Relaxed structures from a DFT study of SiH2I2 adsorbed on Cu(111)

They can include metastable forms and reference structures, such as a clean host or a free molecule. Learned potentials proposed many of the starting structures, and made any amorphous part.

A slab (Cu64H2I2Si), relaxed in rev-vdW-DF2 with the first 32 atoms held:
69
Lattice="10.2041 0 0 -5.102 8.837 0 0 0 25" pbc="T T F"
Cu 1.276 0.736 6
Cu 3.826 0.736 6
Cu 6.378 0.736 6
Cu 8.929 0.736 6
Cu 0 2.946 6
Cu 2.551 2.946 6
Cu 5.102 2.946 6
Cu 7.653 2.946 6
Cu -1.276 5.155 6
Cu 1.275 5.155 6
Cu 3.826 5.155 6
Cu 6.378 5.155 6
Cu -2.551 7.364 6
Cu 0 7.364 6
Cu 2.551 7.364 6
Cu 5.102 7.364 6
Cu 0 0 8.083
Cu 2.551 0 8.083
Cu 5.102 0 8.083
Cu 7.653 0 8.083
Cu -1.276 2.209 8.083
Cu 1.275 2.209 8.083
Cu 3.826 2.209 8.083
Cu 6.378 2.209 8.083
Cu -2.551 4.418 8.083
Cu 0 4.418 8.083
Cu 2.551 4.418 8.083
Cu 5.102 4.418 8.083
Cu -3.827 6.628 8.083
Cu -1.276 6.628 8.083
Cu 1.276 6.628 8.083
Cu 3.826 6.628 8.083
Cu -1.309 3.69 10.127
Cu 1.249 3.704 10.138
Cu 3.795 3.701 10.13
Cu 6.353 3.693 10.141
Cu 2.52 5.911 10.137
Cu 1.248 8.128 10.148
Cu -0.031 1.474 10.167
Cu 2.512 1.485 10.16
Cu 5.08 1.478 10.154
Cu 7.621 1.5 10.164
Cu -2.583 5.925 10.153
Cu -0.045 5.898 10.158
Cu 5.084 5.913 10.173
Cu -3.855 8.114 10.172
Cu -1.317 8.111 10.166
Cu 3.804 8.116 10.169
Cu 6.318 0.741 12.243
Cu 1.254 0.8 12.242
Cu 3.798 0.772 12.197
Cu 8.886 0.754 12.219
Cu -0.012 2.986 12.168
Cu 2.519 2.989 12.203
Cu 5.036 2.973 12.171
Cu 7.622 2.987 12.223
Cu -1.314 5.18 12.237
Cu 1.239 5.178 12.207
Cu 3.776 5.169 12.2
Cu 6.342 5.163 12.225
Cu -0.031 7.376 12.201
Cu 2.495 7.363 12.194
Cu -2.559 7.38 12.264
Cu 5.038 7.358 12.254
Si -2.432 4.342 14.19
I -3.921 8.206 14.485
I 7.529 1.591 14.649
H 6.56 4.693 15.002
H -1.289 4.481 15.152

A slab (Cu64H2I2Si), relaxed in rev-vdW-DF2 with the first 32 atoms held:
69
Lattice="10.2041 0 0 -5.102 8.837 0 0 0 25" pbc="T T F"
Cu 1.276 0.736 6
Cu 3.826 0.736 6
Cu 6.378 0.736 6
Cu 8.929 0.736 6
Cu 0 2.946 6
Cu 2.551 2.946 6
Cu 5.102 2.946 6
Cu 7.653 2.946 6
Cu -1.276 5.155 6
Cu 1.275 5.155 6
Cu 3.826 5.155 6
Cu 6.378 5.155 6
Cu -2.551 7.364 6
Cu 0 7.364 6
Cu 2.551 7.364 6
Cu 5.102 7.364 6
Cu 0 0 8.083
Cu 2.551 0 8.083
Cu 5.102 0 8.083
Cu 7.653 0 8.083
Cu -1.276 2.209 8.083
Cu 1.275 2.209 8.083
Cu 3.826 2.209 8.083
Cu 6.378 2.209 8.083
Cu -2.551 4.418 8.083
Cu 0 4.418 8.083
Cu 2.551 4.418 8.083
Cu 5.102 4.418 8.083
Cu -3.827 6.628 8.083
Cu -1.276 6.628 8.083
Cu 1.276 6.628 8.083
Cu 3.826 6.628 8.083
Cu -0.035 1.484 10.143
Cu 2.522 1.49 10.135
Cu 1.246 3.707 10.142
Cu -2.579 5.902 10.144
Cu -3.854 8.115 10.14
Cu -1.303 8.111 10.143
Cu 1.246 8.121 10.143
Cu 3.79 8.108 10.15
Cu 5.092 1.475 10.172
Cu 7.617 1.492 10.167
Cu -1.316 3.696 10.162
Cu 3.804 3.697 10.167
Cu 6.349 3.687 10.155
Cu -0.01 5.907 10.164
Cu 2.512 5.921 10.171
Cu 5.061 5.896 10.156
Cu 1.239 0.749 12.212
Cu 3.758 0.741 12.189
Cu 8.926 0.75 12.202
Cu -0.037 2.948 12.194
Cu 2.494 2.936 12.182
Cu 5.038 2.954 12.225
Cu 7.65 2.989 12.24
Cu 1.208 5.141 12.239
Cu -1.315 5.189 12.201
Cu 3.804 5.184 12.227
Cu 6.354 5.195 12.187
Cu -2.593 7.384 12.214
Cu -0.068 7.389 12.199
Cu 2.499 7.418 12.244
Cu 5.087 7.392 12.188
Cu 6.354 0.724 12.29
Si 1.889 8.421 14.324
I 6.298 2.569 14.559
I 2.553 5.608 14.596
H 0.714 8.15 15.211
H 3.024 8.811 15.216

A slab (Cu64H2I2Si), relaxed in rev-vdW-DF2 with the first 32 atoms held:
69
Lattice="10.2041 0 0 -5.102 8.837 0 0 0 25" pbc="T T F"
Cu 1.276 0.736 6
Cu 3.826 0.736 6
Cu 6.378 0.736 6
Cu 8.929 0.736 6
Cu 0 2.946 6
Cu 2.551 2.946 6
Cu 5.102 2.946 6
Cu 7.653 2.946 6
Cu -1.276 5.155 6
Cu 1.275 5.155 6
Cu 3.826 5.155 6
Cu 6.378 5.155 6
Cu -2.551 7.364 6
Cu 0 7.364 6
Cu 2.551 7.364 6
Cu 5.102 7.364 6
Cu 0 0 8.083
Cu 2.551 0 8.083
Cu 5.102 0 8.083
Cu 7.653 0 8.083
Cu -1.276 2.209 8.083
Cu 1.275 2.209 8.083
Cu 3.826 2.209 8.083
Cu 6.378 2.209 8.083
Cu -2.551 4.418 8.083
Cu 0 4.418 8.083
Cu 2.551 4.418 8.083
Cu 5.102 4.418 8.083
Cu -3.827 6.628 8.083
Cu -1.276 6.628 8.083
Cu 1.276 6.628 8.083
Cu 3.826 6.628 8.083
Cu -0.034 1.494 10.145
Cu 2.514 1.493 10.142
Cu -1.308 3.704 10.144
Cu 1.24 3.702 10.144
Cu 3.787 3.7 10.138
Cu 6.342 3.702 10.146
Cu -2.586 5.913 10.149
Cu -0.036 5.91 10.142
Cu 5.068 5.913 10.145
Cu -3.86 8.123 10.143
Cu -1.312 8.122 10.14
Cu 5.071 1.49 10.153
Cu 7.611 1.493 10.157
Cu 2.515 5.916 10.152
Cu 1.246 8.126 10.178
Cu 3.785 8.116 10.158
Cu 1.231 0.761 12.214
Cu 3.763 0.756 12.192
Cu 6.33 0.771 12.249
Cu 8.898 0.767 12.195
Cu -0.045 2.97 12.212
Cu 2.503 2.969 12.201
Cu 5.052 2.988 12.193
Cu 7.617 2.989 12.195
Cu -1.322 5.181 12.216
Cu 1.219 5.167 12.193
Cu 3.793 5.165 12.192
Cu 6.337 5.183 12.217
Cu -2.598 7.389 12.214
Cu -0.064 7.382 12.189
Cu 2.513 7.381 12.249
Cu 5.075 7.389 12.197
H -0.369 7.319 14.969
I 6.044 1.457 15.064
I 2.823 6.713 15.084
Si 0.756 7.914 15.744
H 0.6 7.841 17.224

A slab (Cu64H2I2Si), relaxed in rev-vdW-DF2 with the first 32 atoms held:
69
Lattice="10.2041 0 0 -5.102 8.837 0 0 0 25" pbc="T T F"
Cu 1.276 0.736 6
Cu 3.826 0.736 6
Cu 6.378 0.736 6
Cu 8.929 0.736 6
Cu 0 2.946 6
Cu 2.551 2.946 6
Cu 5.102 2.946 6
Cu 7.653 2.946 6
Cu -1.276 5.155 6
Cu 1.275 5.155 6
Cu 3.826 5.155 6
Cu 6.378 5.155 6
Cu -2.551 7.364 6
Cu 0 7.364 6
Cu 2.551 7.364 6
Cu 5.102 7.364 6
Cu 0 0 8.083
Cu 2.551 0 8.083
Cu 5.102 0 8.083
Cu 7.653 0 8.083
Cu -1.276 2.209 8.083
Cu 1.275 2.209 8.083
Cu 3.826 2.209 8.083
Cu 6.378 2.209 8.083
Cu -2.551 4.418 8.083
Cu 0 4.418 8.083
Cu 2.551 4.418 8.083
Cu 5.102 4.418 8.083
Cu -3.827 6.628 8.083
Cu -1.276 6.628 8.083
Cu 1.276 6.628 8.083
Cu 3.826 6.628 8.083
Cu 2.52 1.493 10.137
Cu 1.248 3.71 10.148
Cu -3.853 8.123 10.138
Cu -1.307 8.12 10.131
Cu 1.25 8.112 10.14
Cu 3.793 8.109 10.127
Cu -0.044 1.48 10.158
Cu 5.084 1.495 10.174
Cu 7.621 1.507 10.153
Cu -1.317 3.693 10.166
Cu 3.804 3.698 10.169
Cu 6.35 3.696 10.172
Cu -2.59 5.904 10.16
Cu -0.022 5.897 10.155
Cu 2.519 5.919 10.164
Cu 5.072 5.893 10.167
Cu 6.342 0.745 12.225
Cu 1.24 0.761 12.207
Cu 3.777 0.751 12.2
Cu 8.892 0.762 12.236
Cu 2.495 2.946 12.195
Cu -0.03 2.959 12.202
Cu -1.304 5.191 12.197
Cu 1.218 5.162 12.244
Cu 3.784 5.174 12.218
Cu 6.357 5.22 12.241
Cu -2.583 7.408 12.203
Cu -0.065 7.392 12.171
Cu 2.52 7.407 12.224
Cu 5.091 7.406 12.168
Cu 5.039 2.941 12.255
Cu 7.645 2.963 12.265
Si 2.673 8.765 14.189
I 6.286 3.793 14.487
I 2.432 6.017 14.657
H 6.564 0.281 15.003
H 8.919 0.068 15.151
